Relaxed structures: R-3m Ca2AsI(10-14) on F-43m InSb(110)

3 cells of Ca2AsI(10-14) on 4 of InSb(110), with [20-2-1] along [1-10]; the film is strained by +3.0% and −0.5% in the plane and −0.4% along its normal. The learned potential PET-MAD placed the film on the substrate, for up to three pairs of terminations. DFT then relaxed up to 6 Å on each side of the interface, with the rest of the substrate held and the rest of the film rigid, and the same atoms of each slab alone.

The interface (18 As, 36 Ca, 18 I, 40 In and 40 Sb atoms), relaxed in r2SCAN+rVV10:
152
Lattice="9.2313 0 0 0 13.055 0 0 0 53.76" pbc="T T F"
Sb 0 5.098 7.096
Sb 4.616 5.098 7.096
Sb 0 11.625 7.096
Sb 4.616 11.625 7.096
In 2.305 3.734 7.913
In 6.92 3.734 7.913
In 2.305 10.262 7.913
In 6.92 10.262 7.913
In 0.006 6.472 9.597
In 4.622 6.472 9.597
In 0.006 13 9.597
In 4.622 13 9.597
Sb 2.314 1.583 9.691
Sb 6.93 1.583 9.691
Sb 2.314 8.11 9.691
Sb 6.93 8.11 9.691
In 2.308 3.264 11.966
In 6.923 3.264 11.966
Sb 0 4.896 11.966
Sb 4.616 4.896 11.966
In 2.308 9.791 11.966
In 6.923 9.791 11.966
Sb 0 11.423 11.966
Sb 4.616 11.423 11.966
In 0 0 14.273
In 4.616 0 14.273
Sb 2.308 1.632 14.273
Sb 6.923 1.632 14.273
In 0 6.528 14.273
In 4.616 6.528 14.273
Sb 2.308 8.159 14.273
Sb 6.923 8.159 14.273
In 2.308 3.264 16.581
In 6.923 3.264 16.581
Sb 0 4.896 16.581
Sb 4.616 4.896 16.581
In 2.308 9.791 16.581
In 6.923 9.791 16.581
Sb 0 11.423 16.581
Sb 4.616 11.423 16.581
In 0 0 18.889
In 4.616 0 18.889
Sb 2.308 1.632 18.889
Sb 6.923 1.632 18.889
In 0 6.528 18.889
In 4.616 6.528 18.889
Sb 2.308 8.159 18.889
Sb 6.923 8.159 18.889
In 2.308 3.264 21.197
In 6.923 3.264 21.197
Sb 0 4.896 21.197
Sb 4.616 4.896 21.197
In 2.308 9.791 21.197
In 6.923 9.791 21.197
Sb 0 11.423 21.197
Sb 4.616 11.423 21.197
In 0 0 23.505
In 4.616 0 23.505
Sb 2.308 1.632 23.505
Sb 6.923 1.632 23.505
In 0 6.528 23.505
In 4.616 6.528 23.505
Sb 2.308 8.159 23.505
Sb 6.923 8.159 23.505
In 6.968 3.334 25.737
In 2.24 3.363 25.706
Sb 4.625 11.231 25.742
Sb 4.61 4.886 25.765
In 2.164 9.764 25.831
Sb 9.214 4.998 25.878
In 7.053 9.707 25.875
Sb 9.206 11.541 25.972
In 4.657 0.37 27.429
In 4.612 7.047 27.546
Sb 2.38 1.827 28
Sb 6.852 1.899 28.11
In 9.208 0.363 28.229
Sb 2.207 8.312 28.265
Sb 6.988 8.304 28.346
In 9.195 6.41 28.37
As 9.222 4.871 30.735
Ca 1.938 11.056 30.849
Ca 1.931 2.618 30.904
As 0.033 0.26 30.962
I 4.545 4.802 31.021
Ca 1.987 7.031 31.117
I 4.553 0.221 31.173
Ca 7.227 2.577 31.151
Ca 7.226 7.044 31.311
As 0.04 9.068 31.294
Ca 7.272 11.114 31.287
I 4.542 9.133 31.403
Ca 8.979 0.349 33.914
Ca 8.953 4.804 33.877
I 2.363 2.59 34.128
As 7.095 2.579 34.084
Ca 8.979 9.107 34.097
As 7.04 6.909 34.202
I 2.386 11.316 34.246
As 7.061 11.287 34.2
I 2.397 6.848 34.282
Ca 5.129 0.38 34.372
Ca 5.121 4.743 34.363
Ca 5.129 9.118 34.446
Ca 6.797 2.569 37.07
Ca 6.797 6.921 37.07
Ca 6.797 11.273 37.07
I 0.243 0.395 37.288
As 4.857 0.398 37.289
I 0.243 4.746 37.288
As 4.857 4.749 37.289
I 0.243 9.098 37.288
As 4.857 9.101 37.289
Ca 2.916 2.575 37.503
Ca 2.916 6.927 37.503
Ca 2.916 11.278 37.503
Ca 4.599 0.393 40.186
Ca 4.599 4.745 40.186
Ca 4.599 9.097 40.186
As 2.66 2.574 40.404
I 7.277 2.57 40.404
As 2.66 6.925 40.404
I 7.277 6.922 40.404
As 2.66 11.277 40.404
I 7.277 11.274 40.404
Ca 0.719 0.399 40.619
Ca 0.719 4.751 40.619
Ca 0.719 9.103 40.619
Ca 2.415 2.571 43.32
Ca 2.415 6.922 43.32
Ca 2.415 11.274 43.32
As 0.476 0.398 43.503
I 5.089 0.398 43.456
As 0.476 4.749 43.503
I 5.089 4.75 43.456
As 0.476 9.101 43.503
I 5.089 9.101 43.456
Ca 7.764 2.574 43.703
Ca 7.764 6.925 43.703
Ca 7.764 11.277 43.703
Ca 0.187 0.396 46.38
Ca 0.187 4.748 46.38
Ca 0.187 9.1 46.38
Ca 5.654 0.399 46.634
As 7.486 2.574 46.612
Ca 5.654 4.75 46.634
As 7.486 6.926 46.612
Ca 5.654 9.102 46.634
As 7.486 11.278 46.612
I 2.961 2.574 46.669
I 2.961 6.926 46.669
I 2.961 11.277 46.669

The strained slab of R-3m Ca2AsI(10-14) alone (18 As, 36 Ca and 18 I atoms), relaxed in r2SCAN+rVV10:
72
Lattice="9.2313 0 0 0 13.055 0 0 0 28.8" pbc="T T F"
As 0.059 0.393 6.631
I 4.575 0.394 6.578
Ca 1.888 2.569 6.625
As 0.059 4.745 6.631
I 4.574 4.745 6.578
Ca 1.889 6.92 6.625
As 0.06 9.097 6.631
I 4.578 9.098 6.577
Ca 1.889 11.273 6.625
Ca 7.367 2.569 6.867
Ca 7.368 6.921 6.867
Ca 7.367 11.272 6.867
Ca 8.981 0.393 9.537
Ca 8.981 4.745 9.538
Ca 8.982 9.096 9.537
As 7.053 2.569 9.736
As 7.054 6.921 9.736
As 7.054 11.272 9.736
I 2.449 2.569 9.788
I 2.449 6.921 9.788
I 2.449 11.272 9.788
Ca 5.127 0.393 9.927
Ca 5.127 4.745 9.927
Ca 5.127 9.096 9.927
Ca 6.812 2.566 12.622
Ca 6.812 6.918 12.622
Ca 6.812 11.269 12.622
I 0.258 0.391 12.839
As 4.872 0.395 12.84
I 0.258 4.743 12.839
As 4.872 4.746 12.84
I 0.258 9.095 12.839
As 4.872 9.098 12.84
Ca 2.931 2.572 13.055
Ca 2.931 6.923 13.055
Ca 2.931 11.275 13.055
Ca 4.614 0.39 15.737
Ca 4.614 4.742 15.737
Ca 4.614 9.094 15.737
As 2.675 2.57 15.956
I 7.292 2.567 15.955
As 2.675 6.922 15.956
I 7.292 6.919 15.955
As 2.675 11.274 15.956
I 7.292 11.271 15.955
Ca 0.734 0.396 16.17
Ca 0.734 4.748 16.17
Ca 0.734 9.099 16.17
Ca 2.43 2.567 18.871
Ca 2.43 6.919 18.871
Ca 2.43 11.271 18.871
I 5.104 0.395 19.007
I 5.104 4.746 19.007
I 5.104 9.098 19.007
As 0.492 0.394 19.055
As 0.492 4.746 19.055
As 0.492 9.098 19.055
Ca 7.779 2.57 19.255
Ca 7.779 6.922 19.255
Ca 7.779 11.274 19.255
Ca 0.202 0.393 21.932
Ca 0.202 4.745 21.932
Ca 0.202 9.097 21.932
Ca 5.669 0.396 22.186
I 2.977 2.571 22.22
As 7.501 2.571 22.163
Ca 5.669 4.747 22.186
I 2.977 6.923 22.22
As 7.501 6.923 22.163
Ca 5.669 9.099 22.186
I 2.977 11.274 22.22
As 7.501 11.274 22.163
